Relaxed structures: amorphous Al61Zr31Hf8 oxide

A learned potential made each cell by melting and quenching, and DFT then relaxed it at 0 K.

A cell of the glass, with its volume free (Al22Hf3O61Zr11), relaxed in r2SCAN+rVV10:
97
Lattice="10.3506 0 0 0 10.3506 0 0 0 10.3506" pbc="T T T"
O 5.101 6.191 0.082
Al 8.183 8.166 0.091
Zr 6.626 2.854 0.223
O 2.912 0.641 0.359
Al 8.864 5.388 0.416
O 7.178 4.776 0.724
O 1.518 2.946 0.755
O 4.11 8.672 1.035
Al 1.143 4.615 1.086
O 5.824 1.161 1.19
O 6.87 8.973 1.213
Zr 10.324 1.618 1.547
Al 5.66 5.306 1.522
O 8.764 6.965 1.481
O 1.171 8.309 1.52
Al 2.551 9.525 1.468
O 5.038 3.679 1.604
O 9.807 4.588 1.8
O 8.274 2.25 1.925
O 9.19 10.152 1.913
O 1.298 0.287 2.29
O 2.18 5.046 2.4
Zr 7.262 0.308 2.466
O 6.134 6.529 2.608
Hf 5.292 8.333 2.665
Al 0.045 9.178 2.799
Al 4.495 2.889 3.071
Al 8.897 3.56 3.097
O 3.023 9.142 3.226
O 7.454 4.589 3.323
O 0.191 2.769 3.377
Hf 8.17 6.595 3.368
O 3.1 2.012 3.511
O 5.532 10.103 3.494
O 7.347 8.409 3.684
O 5.956 2.12 3.886
O 9.87 7.837 3.904
Zr 1.261 4.568 4.046
Hf 2.109 0.503 4.311
O 4.748 4.242 4.251
O 0.072 10.341 4.34
Al 2.863 7.826 4.421
Al 6.502 3.678 4.525
O 4.554 7.502 4.461
O 9.693 5.303 4.567
O 7.865 0.406 4.738
O 1.824 6.451 4.732
O 8.452 3.004 4.819
Al 7.783 9.055 5.248
Zr 5.52 0.61 5.394
O 7.378 6.321 5.546
O 1.868 8.823 5.481
Zr 9.546 1.372 5.626
O 2.188 3.912 5.682
O 3.619 0.234 5.764
Al 3.909 4.335 5.791
Zr 0.259 7.401 5.849
O 1.275 1.515 5.926
O 6.238 9.17 6.093
Zr 8.548 4.639 6.224
O 6.565 3.84 6.283
Zr 5.539 7.128 6.302
O 8.901 8.451 6.417
O 4.235 5.735 6.662
O 4.125 2.877 6.795
Al 2.328 2.516 7.004
O 6.33 1.281 7.196
O 9.416 3.022 7.187
O 10.178 5.686 7.197
O 3.989 8.318 7.384
Zr 2.45 9.514 7.402
O 9.35 0.532 7.519
O 0.673 8.521 7.547
Al 5.668 2.917 7.7
Al 9.376 9.126 8.092
O 2.483 1.074 8.186
O 5.973 7.048 8.272
O 1.596 3.392 8.429
Al 6.787 0.21 8.555
Al 0.342 4.665 8.586
Al 9.282 2.042 8.7
O 6.47 4.101 8.777
O 7.757 9.175 8.89
O 5.239 9.918 9.223
Al 6.524 5.761 9.337
O 7.712 1.552 9.416
O 5.018 2.24 9.365
Zr 4.483 7.981 9.414
O 2.432 8.315 9.419
O 8.113 6.504 9.541
O 9.382 3.952 9.582
Al 1.859 1.899 9.67
O 0.127 1.327 9.847
O 9.853 8.5 9.768
O 0.824 5.811 10.074
Al 0.966 7.681 10.217
Al 4.594 0.797 10.296

A cell of the glass, with its volume free (Al22Hf3O61Zr11), relaxed in r2SCAN+rVV10:
97
Lattice="10.3558 0 0 0 10.3558 0 0 0 10.3558" pbc="T T T"
Zr 4.825 6.111 0.09
O 3.612 4.435 0.351
O 6.296 4.564 0.491
O 8.648 6.009 0.521
Al 10.292 9.668 0.487
O 0.893 8.118 0.563
Al 1.893 4.516 0.679
O 6.381 7.633 0.658
O 3.571 7.682 0.826
O 3.476 1.715 0.929
O 1.271 2.92 0.927
O 8.783 8.556 1.171
O 5.921 2.177 1.334
Hf 0.069 6.505 1.529
O 5.361 9.739 1.632
O 10.335 0.646 1.655
Hf 7.854 4.407 1.832
O 9.864 4.42 2.043
Al 10.303 2.563 2.089
Zr 4.643 3.682 2.07
O 1.858 5.599 2.067
O 4.798 5.843 2.232
O 8.48 2.489 2.444
Al 5.457 0.94 2.488
Zr 7.19 8.623 2.518
O 2.217 9.912 2.473
Zr 3.624 8.657 2.626
O 7.616 6.459 2.926
Al 0.778 0.255 3.279
O 6.391 4.273 3.368
O 4.605 2.017 3.534
O 0.034 6.687 3.511
O 6.735 0.212 3.554
O 0.891 2.052 3.617
Al 5.903 6.133 3.585
O 5.591 7.994 3.686
Al 8.024 1.488 3.804
O 3.417 4.21 3.815
O 2.649 7.503 3.938
O 9.336 0.41 4.077
Zr 1.956 5.619 4.111
Al 8.843 6.649 4.375
O 8.253 8.353 4.421
O 3.785 9.713 4.639
O 0.87 9.371 4.736
Al 4.07 2.955 4.899
O 8.472 5.003 4.983
O 7.4 2.424 5.112
Al 9.488 9.411 5.124
O 0.737 4.334 5.181
Al 1.015 2.597 5.288
Al 6.879 4.24 5.382
O 5.976 5.939 5.373
Zr 5.605 9.488 5.472
O 2.687 2.426 5.83
Zr 2.506 8.511 5.782
O 5.249 3.586 6.022
O 2.818 6.233 6.047
O 9.868 6.772 6.03
Al 9.788 4.995 6.166
O 4.859 0.943 6.468
O 0.036 1.925 6.559
O 4.599 8.163 6.574
O 7.001 10.191 6.743
Hf 6.636 1.949 6.939
O 9.454 9.324 6.869
Zr 4.62 6.159 6.979
O 2.233 10.299 6.972
Al 3.268 1.331 7.08
O 7.532 3.882 7.198
Al 10.018 7.738 7.482
O 10.106 4.474 7.774
O 1.344 8.141 7.796
Zr 0.414 0.34 7.925
O 8.357 1.43 8.018
Al 9.438 2.839 8.191
Al 7.831 10.072 8.434
O 5.86 5.596 8.588
O 3.154 1.867 8.739
O 5.817 2.711 8.703
O 9.169 6.903 8.733
O 3.684 6.82 8.795
O 7.086 8.45 8.852
Al 6.833 4.141 8.96
O 0.423 2.018 9.072
Al 9.6 5.263 9.327
O 9.422 9.748 9.295
O 4.242 9.65 9.451
O 8.524 3.815 9.589
Zr 2.548 8.414 9.564
O 6.637 0.304 9.733
O 1.516 10.287 9.815
Zr 4.876 1.399 9.909
Al 5.834 9.101 10.027
O 0.794 5.477 10.115
Al 8.06 7.543 10.053
Al 1.949 1.683 10.161

A cell of the glass, with its volume free (Al22Hf3O63Zr12), relaxed in r2SCAN+rVV10:
100
Lattice="10.4933 0 0 0 10.4933 0 0 0 10.4933" pbc="T T T"
O 9.286 4.798 0.304
Hf 4.65 2.452 0.431
O 1.493 8.835 0.351
Al 0.875 0.014 0.631
Al 1.476 3.094 0.703
Zr 6.117 7.54 0.711
O 4.786 9.079 0.74
O 6.554 1.599 0.788
O 3.369 6.536 0.753
Hf 7.528 3.956 0.93
Zr 9.236 6.684 1.04
O 3.052 3.618 1.185
O 0.824 6.122 1.309
O 5.531 4.163 1.353
O 7.816 8.315 1.401
O 9.792 0.194 1.491
Zr 3.084 8.635 1.642
O 2.117 0.031 2.155
O 0.465 2.858 2.191
O 4.597 1.601 2.317
Al 9.54 1.753 2.312
Zr 3.92 5.175 2.311
O 7.822 5.589 2.309
O 5.387 6.731 2.372
O 8.043 2.663 2.46
Al 6.452 1.537 2.598
O 10.084 7.861 2.594
Hf 8.902 9.447 3.04
O 7.05 10.395 3.025
Al 3.412 0.687 3.24
O 2.826 7.322 3.211
O 2.192 4.792 3.42
O 4.123 9.537 3.422
Zr 0.913 6.565 3.454
Al 0.871 3.725 3.731
O 9.605 0.883 3.857
Zr 6.595 6.042 3.964
O 4.93 4.615 4.076
O 10.21 5.053 4.114
O 6.113 2.167 4.225
O 7.583 7.986 4.212
Zr 5.981 9.422 4.53
O 3.496 1.559 4.828
O 5.281 7.458 4.928
O 9.723 8.967 4.934
Al 4.563 3.035 5.074
O 7.537 4.655 5.101
Zr 3.346 8.139 5.117
O 0.679 2.896 5.234
O 1.38 7.298 5.325
Al 10.009 1.588 5.397
Al 7.155 2.952 5.353
O 2.111 9.821 5.472
Al 8.385 8.268 5.859
O 4.6 9.789 5.946
O 7.361 10.034 5.886
O 8.727 2.633 5.959
Al 0.534 9.339 6.019
Zr 9.507 4.646 6.087
O 8.793 6.574 6.321
Al 3.222 0.383 6.406
O 3.56 3.836 6.424
O 5.829 2.898 6.496
O 10.371 0.397 6.598
O 0.889 5.194 6.948
O 3.273 7.262 6.971
Al 1.497 6.876 7.197
O 2.237 1.575 7.371
O 0.464 8.349 7.436
O 7.86 8.458 7.621
Al 7.31 10.134 7.649
Zr 2.005 3.606 7.69
O 5.962 5.846 7.702
Zr 5.077 3.993 8.005
O 8.853 4.744 8.122
Al 10.109 0.973 8.248
O 0.057 2.702 8.173
Al 4.451 6.768 8.172
O 3.415 10.128 8.193
O 8.355 0.894 8.307
Zr 7.93 6.553 8.355
O 3.574 5.301 8.743
O 6.198 0.116 8.934
Al 2.806 1.109 9.047
O 1.515 6.933 9.031
O 3.593 2.807 9.051
O 5.237 7.998 9.133
Al 0.482 8.42 9.251
O 6.239 3.095 9.434
Al 9.756 3.802 9.373
Al 4.71 9.752 9.432
O 0.183 10.221 9.356
Al 7.294 1.552 9.621
O 9.446 7.464 9.656
O 1.149 4.241 9.843
O 8.712 2.564 10.227
O 7.15 6.084 10.227
O 3.958 0.665 10.329
Al 1.948 5.884 10.34
O 1.527 1.544 10.384

A cell of the glass, with its volume free (Al22Hf3O61Zr11), relaxed in r2SCAN+rVV10:
97
Lattice="10.4204 0 0 0 10.4204 0 0 0 10.4204" pbc="T T T"
O 7.48 2.562 0.019
O 6.678 8.274 0.03
Zr 7.17 4.514 0.081
Al 5.311 9.352 0.745
O 1.294 10.012 0.744
Al 9.13 2.174 0.77
Zr 3.636 3.15 0.805
O 1.351 7.014 0.81
Al 6.499 1.429 0.922
Al 10.408 5.631 0.942
Al 0.23 8.437 0.909
Zr 3.344 6.869 1.148
O 9.091 4.056 1.322
O 9.274 6.998 1.258
Al 7.542 7.425 1.342
O 6.571 5.919 1.436
O 5.419 2.701 1.622
O 8.051 0.991 1.723
O 3.946 4.997 1.67
O 0.137 2.028 1.995
O 4.742 8.066 2.003
O 5.686 0.122 2.107
O 2.82 2.076 2.288
O 0.727 4.964 2.492
Zr 1.365 0.457 2.621
O 7.64 8.708 2.558
O 0.163 8.999 2.66
Al 10.042 3.562 2.78
Al 7.256 0.071 3.074
O 3.217 10.095 3.123
Zr 5.466 5.054 3.236
O 2.881 6.763 3.313
Zr 4.468 1.414 3.463
O 7.288 4.616 3.473
Al 9.111 8.761 3.552
Al 1.615 5.674 3.862
Zr 4.084 8.39 4.011
O 9.134 2.775 4.075
O 4.509 3.455 4.142
O 6.401 1.215 4.245
O 8.677 10.33 4.159
O 5.337 6.545 4.587
O 0.766 0.789 4.684
Al 9.494 1.261 4.88
Al 8.173 4.144 4.865
O 1.837 4.203 4.866
O 9.79 4.907 4.94
O 8.625 7.716 4.854
O 5.759 9.052 4.906
O 3.433 1.279 5.21
O 0.978 6.67 5.212
O 2.794 8.931 5.522
Al 9.487 6.484 5.701
Hf 6.697 7.565 5.823
Al 6.782 1.663 5.908
Zr 3.31 3.218 5.884
O 6.919 3.409 5.863
O 7.763 5.717 6.077
O 8.51 1.474 6.308
Al 0.666 4.664 6.273
Al 1.769 7.757 6.36
Hf 1.842 0.262 6.473
O 0.492 8.88 6.706
O 4.644 4.3 6.9
O 5.742 1.293 7.209
O 2.329 2.086 7.301
O 10.304 3.433 7.34
O 2.127 4.617 7.339
O 10.161 6.042 7.258
Hf 6.58 4.63 7.431
O 5.773 6.577 7.52
O 7.843 8.25 7.472
O 0.141 0.758 7.601
O 2.922 7.25 7.597
Al 9.14 1.983 7.999
Zr 9.461 9.443 8.067
O 5.488 9 8.239
Zr 3.732 5.46 8.347
O 2.64 9.861 8.255
O 8.145 3.706 8.372
Al 6.257 0.235 8.46
Al 9.357 5.085 8.479
O 8.053 0.478 8.58
Al 3.806 8.495 8.656
Al 6.697 7.618 8.757
Zr 1.33 3.103 8.857
O 7.81 6.013 9.124
O 5.514 4.422 9.34
O 10.046 2.175 9.656
O 0.125 4.911 9.742
O 4.181 6.932 9.712
O 2.744 4.366 9.814
O 9.923 8.735 9.76
Al 2.468 0.031 9.927
O 2.615 1.785 9.994
O 5.699 0.456 10.117
O 3.684 9.229 10.402

A cell of the glass, with its volume free (Al22Hf3O61Zr11), relaxed in r2SCAN+rVV10:
97
Lattice="10.3514 0 0 0 10.3514 0 0 0 10.3514" pbc="T T T"
O 5.565 8.64 0.06
Al 6.624 10.155 0.077
O 9.646 7.704 0.186
O 6.53 5.354 0.263
Zr 1.065 1.277 0.54
O 3.227 5.382 0.645
Zr 7.396 7.201 0.619
O 4.931 3.076 0.748
Al 9.859 3.808 0.725
O 7.831 9.213 0.929
O 0.464 5.296 1.11
Al 2.216 8.232 1.221
O 5.493 0.443 1.253
O 9.414 0.819 1.471
Al 9.536 9.414 1.533
O 1.055 9.572 1.456
Zr 5.041 5.093 1.631
Al 4.426 1.738 1.807
O 0.626 2.838 1.853
O 8.534 3.557 1.866
Al 5.137 9.056 1.93
O 2.761 1.262 1.976
O 5.668 7.209 2.034
Al 2.037 5.212 2.145
O 3.418 9.079 2.149
O 8.279 6.27 2.219
O 1.644 7.022 2.326
O 3.552 4.422 2.919
Al 2.184 10.235 2.929
Hf 9.504 2 3.102
Al 7.809 4.606 3.086
O 9.499 8.574 3.111
Zr 10.09 6.615 3.301
O 5.103 2.149 3.383
O 6.099 5.023 3.424
O 5.966 9.353 3.503
O 0.63 0.6 3.695
O 1.121 5.082 3.742
O 8.284 0.439 3.985
O 7.823 2.915 4.154
Zr 6.031 7.388 4.181
Al 4.377 3.521 4.357
O 8.845 5.282 4.392
O 4.144 7.46 4.423
Zr 6.456 1.117 4.585
O 2.659 10.077 4.612
O 2.833 2.677 4.882
O 0.065 2.838 4.932
Zr 9.165 9.318 5.102
O 10.247 7.516 5.291
Hf 1.429 1.26 5.486
Zr 1.75 4.314 5.469
O 7.494 8.194 5.498
O 3.9 4.887 5.584
O 5.681 3.097 5.69
Zr 8.668 3.803 5.833
O 5.177 0.23 5.908
Al 3.751 6.751 5.969
Al 3.633 9.788 5.999
O 2.086 6.23 6.288
O 5.668 6.645 6.343
O 10.181 0.265 6.356
O 7.474 0.942 6.513
O 10.344 4.893 6.705
Al 0.464 6.626 6.697
O 3.516 8.305 6.924
O 2.685 0.558 6.976
Zr 5.484 4.599 6.982
O 7.552 5.003 7.051
O 1.598 2.836 7.215
Al 7.114 7.884 7.27
Al 6.057 0.433 7.522
O 9.236 2.771 7.509
O 8.619 8.962 7.659
O 5.9 9.043 7.877
Hf 8.993 0.854 7.991
Al 3.011 1.911 8.054
Al 0.309 3.66 8.226
O 0.255 7.198 8.319
O 4.814 1.341 8.413
O 4.23 6.066 8.428
O 3.832 3.605 8.461
O 6.411 3.699 8.687
O 7.34 6.903 8.815
Zr 4.277 8.022 8.805
Al 9.786 8.596 8.943
O 1.349 4.966 9.008
Al 7.514 5.076 8.954
O 7.227 0.713 9.081
Al 3.059 5.019 9.264
O 10.233 10.242 9.333
Al 5.157 2.758 9.397
O 9.146 4.938 9.617
O 2.504 1.586 9.663
O 10.32 2.675 9.737
Al 0.16 6.124 9.843
O 2.656 8.013 9.917

A cell of the glass, with its volume free (Al22Hf3O61Zr11), relaxed in r2SCAN+rVV10:
97
Lattice="10.2373 0 0 0 10.2373 0 0 0 10.2373" pbc="T T T"
O 6.263 1.343 0.374
O 1.143 4.705 0.42
O 0.627 9.977 0.361
O 4.075 5.453 0.59
Al 5.231 9.975 0.581
Al 7.899 1.868 0.807
O 8.403 9.039 0.772
O 7.827 3.671 1.045
O 6.619 6.023 1.17
Al 1.521 0.895 1.425
O 0.007 7.33 1.539
O 4.193 8.754 1.504
Al 2.397 4.944 1.647
Al 10.013 9.109 1.685
Zr 4.919 2.43 1.798
Zr 4.755 6.842 1.91
Hf 8.025 7.296 1.923
O 2.625 6.582 2.077
O 3.076 1.272 2.21
O 3.479 3.756 2.331
O 5.395 0.452 2.41
O 8.094 1.218 2.498
O 1.444 9.348 2.58
O 0.639 1.692 2.744
Al 7.757 4.159 2.769
O 6.469 8.16 2.843
O 6.088 3.696 2.933
O 1.213 4.359 3.043
Al 1.616 7.591 3.022
O 8.548 5.719 3.126
O 8.979 8.954 3.235
Zr 3.625 9.749 3.364
Al 9.363 1.774 3.618
Zr 2.273 2.742 3.724
O 4.869 6.027 3.722
Hf 6.916 10.026 3.713
O 8.988 3.457 3.859
Al 10.105 5.073 3.975
O 0.662 6.719 4.15
O 3.113 7.958 4.071
O 4.385 2.542 4.264
Al 5.036 4.311 4.3
O 5.083 9.778 4.786
O 2.786 0.646 4.945
O 9.485 0.712 5.049
Al 9.352 8.899 4.989
O 6.753 1.421 5.072
O 3.409 4.696 5.12
Al 3.754 6.623 5.111
O 6.282 4.782 5.504
O 7.625 9.231 5.519
O 1.437 2.702 5.581
O 9.056 7.242 5.65
O 0.082 4.948 5.776
O 0.669 8.937 5.84
Zr 4.759 1.33 5.864
Zr 7.215 6.661 6.05
Al 0.579 6.812 6
O 5.141 7.263 6.147
Zr 1.228 0.612 6.34
O 2.381 6.669 6.276
Zr 7.944 0.801 6.722
Zr 2.765 3.813 6.848
O 4.843 3.215 6.981
O 7.688 2.754 7.219
Hf 9.501 3.862 7.242
Al 6.463 4.038 7.152
O 7.97 5.223 7.188
O 5.892 0.362 7.353
O 9.877 1.572 7.447
O 2.988 1.678 7.445
Zr 5.361 8.682 7.634
O 7.098 7.677 7.823
O 0.561 6.58 7.883
Al 2.452 6.825 8.039
O 3.446 8.367 8.094
O 1.107 3.639 8.162
O 3.381 5.265 8.249
O 1.31 10.081 8.279
O 8.604 9.815 8.45
O 6.201 4.633 8.917
Al 10.03 0.501 9.055
Al 3.129 1.731 9.24
O 9.254 4.453 9.287
Al 4.511 4.574 9.432
Al 7.775 8.492 9.361
Al 2.389 9.163 9.359
O 1.908 7.505 9.73
O 6.022 8.861 9.688
Al 0.415 3.28 9.827
O 3.631 0.16 9.889
Zr 0.215 6.355 9.875
O 8.393 6.763 9.944
O 4.199 2.914 9.98
Al 7.563 5.045 10.021
O 9.378 1.876 10.069
O 1.673 2.033 10.233
